Relaxed surfaces of Pt2SSe (P-4m2)

Miller indices refer to the conventional cell with roughly a = 3.6 Å, c = 6.3 Å. A slab's termination, or an adsorbate's site, needn't be the most stable one. Unless it was free, the lattice is the bulk crystal's, which may come from another functional.

A (101) slab (10 Pt, 5 S and 5 Se atoms), relaxed in r2SCAN with the first 6 atoms held:
20
Lattice="3.5799 0 0 0 7.2267 0 0 0 28.2139" pbc="T T F"
Se 0 0.953 11.775
S 0 3.68 13.33
Pt 0 1.485 14.138
Pt 1.79 4.989 14.076
Se 0 6.407 14.884
S 0 1.907 16.439
S 0 7.175 7.248
Pt 1.79 1.227 8.006
Pt 0 5.105 8.052
Se 0 2.719 8.65
S 0 5.433 10.258
Pt 1.79 6.769 10.922
Pt 0 3.259 11.023
Pt 0 6.954 17.249
Pt 1.79 3.184 17.281
Se 0 4.647 17.984
S 0 0.274 19.518
Pt 1.79 1.659 20.119
Pt 0 5.256 20.239
Se 0 3.021 21.059

A (110) slab (12 Pt, 6 S and 6 Se atoms), relaxed in r2SCAN:
24
Lattice="5.0627 0 0 0 6.2777 0 0 0 29.408" pbc="T T F"
Se 2.709 3.471 8.197
S 2.28 0.29 8.335
Pt 4.118 5.343 8.418
Pt 3.63 1.713 9.597
Pt 1.317 4.914 9.669
S 4.965 0.113 10.934
Se 0.032 3.209 10.881
Pt 1.224 1.56 12.176
Pt 3.772 4.819 12.165
S 2.481 0.022 13.441
Se 2.542 3.162 13.437
Pt 3.789 1.507 14.693
Pt 1.257 4.771 14.715
Se 0.011 3.116 15.971
S 5.013 6.256 15.967
Pt 1.24 1.459 17.243
Pt 3.756 4.718 17.232
Se 2.564 3.069 18.527
S 2.434 6.164 18.475
Pt 3.848 1.364 19.739
Pt 1.099 4.564 19.811
Pt 1.587 0.935 20.99
S 4.812 5.988 21.073
Se 0.177 2.807 21.211

A (102) slab (28 Pt, 14 S and 14 Se atoms), relaxed in r2SCAN with the first 24 atoms held:
56
Lattice="7.1597 0 0 0 9.5222 0 0 0 29.5135" pbc="T T F"
S 0 4.139 11.83
S 3.58 4.139 11.83
Se 0 8.9 11.83
Se 3.58 8.9 11.83
Pt 0 1.8 11.877
Pt 3.58 1.8 11.877
Pt 1.79 5.132 12.963
Pt 5.37 5.132 12.963
S 0 1.447 14.19
S 3.58 1.447 14.19
Se 0 6.208 14.19
Se 3.58 6.208 14.19
Pt 0 8.63 14.238
Pt 3.58 8.63 14.238
Pt 1.79 2.44 15.323
Pt 5.37 2.44 15.323
Se 0 3.516 16.55
Se 3.58 3.516 16.55
Pt 0 5.938 16.598
Pt 3.58 5.938 16.598
S 0 8.278 16.55
S 3.58 8.278 16.55
Pt 1.79 9.271 17.683
Pt 5.37 9.271 17.683
Se 4.126 4.746 7.105
Se 6.613 4.746 7.105
S 3.585 9.395 7.217
S 7.155 9.395 7.217
Pt 3.859 7.171 7.343
Pt 6.881 7.171 7.343
Pt 1.79 0.857 8.348
Pt 5.37 0.868 8.354
Se 3.592 2.048 9.472
Se 7.147 2.048 9.472
Pt 3.728 4.492 9.516
Pt 7.012 4.492 9.516
S 3.608 6.783 9.522
S 7.131 6.783 9.522
Pt 1.79 7.834 10.555
Pt 5.37 7.845 10.588
S 0.058 5.579 18.889
S 3.522 5.579 18.889
Se 0.013 0.818 18.953
Se 3.567 0.818 18.953
Pt 0.215 3.264 18.951
Pt 3.365 3.264 18.951
Pt 5.37 6.324 20.114
Pt 1.79 6.536 20.07
Pt 5.37 3.513 20.801
Pt 1.79 3.181 21.126
Pt 3.856 0.236 21.256
Pt 6.884 0.236 21.256
Se 3.622 7.381 21.447
Se 7.117 7.381 21.447
S 3.733 2.421 21.899
S 7.006 2.421 21.899

A (103) slab (28 Pt, 14 S and 14 Se atoms), relaxed in r2SCAN with the first 20 atoms held:
56
Lattice="7.1597 0 0 0 12.4398 0 0 0 27.2634" pbc="T T F"
Pt 0 10.212 11.229
Pt 3.58 10.212 11.229
S 0 0.077 11.626
S 3.58 0.077 11.626
Se 0 4.752 12.53
Se 3.58 4.752 12.53
Pt 1.79 0.838 12.927
Pt 5.37 0.838 12.927
Pt 0 7.121 13.036
Pt 3.58 7.121 13.036
S 0 9.427 13.433
S 3.58 9.427 13.433
Se 0 1.662 14.336
Se 3.58 1.662 14.336
Pt 1.79 10.187 14.734
Pt 5.37 10.187 14.734
Pt 0 4.031 14.842
Pt 3.58 4.031 14.842
S 0 6.336 15.24
S 3.58 6.336 15.24
Se 4.117 1.515 7.11
Se 6.623 1.515 7.11
Pt 3.883 3.856 7.801
Pt 6.857 3.856 7.801
S 3.596 6.063 8.12
S 7.143 6.063 8.12
Se 0.504 10.922 8.95
Se 3.076 10.922 8.95
Pt 3.597 0.824 9.436
Pt 7.143 0.824 9.436
Pt 1.79 6.796 9.42
Pt 5.37 6.876 9.405
S 3.618 3.086 9.87
S 7.121 3.086 9.87
Se 0.006 7.819 10.719
Se 3.574 7.819 10.719
Pt 5.37 3.936 11.12
Pt 1.79 3.959 11.06
Se 0.011 10.976 16.102
Se 3.569 10.976 16.102
Pt 1.79 7.133 16.525
Pt 5.37 7.19 16.505
Pt 1.79 3.731 16.805
Pt 5.37 3.663 16.815
Pt 0.003 0.81 16.913
Pt 3.577 0.81 16.913
S 0.015 2.889 17.873
S 3.565 2.889 17.873
Se 0.005 7.953 17.98
Se 3.574 7.953 17.98
Pt 0.212 10.311 18.366
Pt 3.368 10.311 18.366
Pt 1.79 0.152 18.819
Pt 5.37 12.361 18.777
S 0.017 11.857 20.096
S 3.563 11.857 20.096
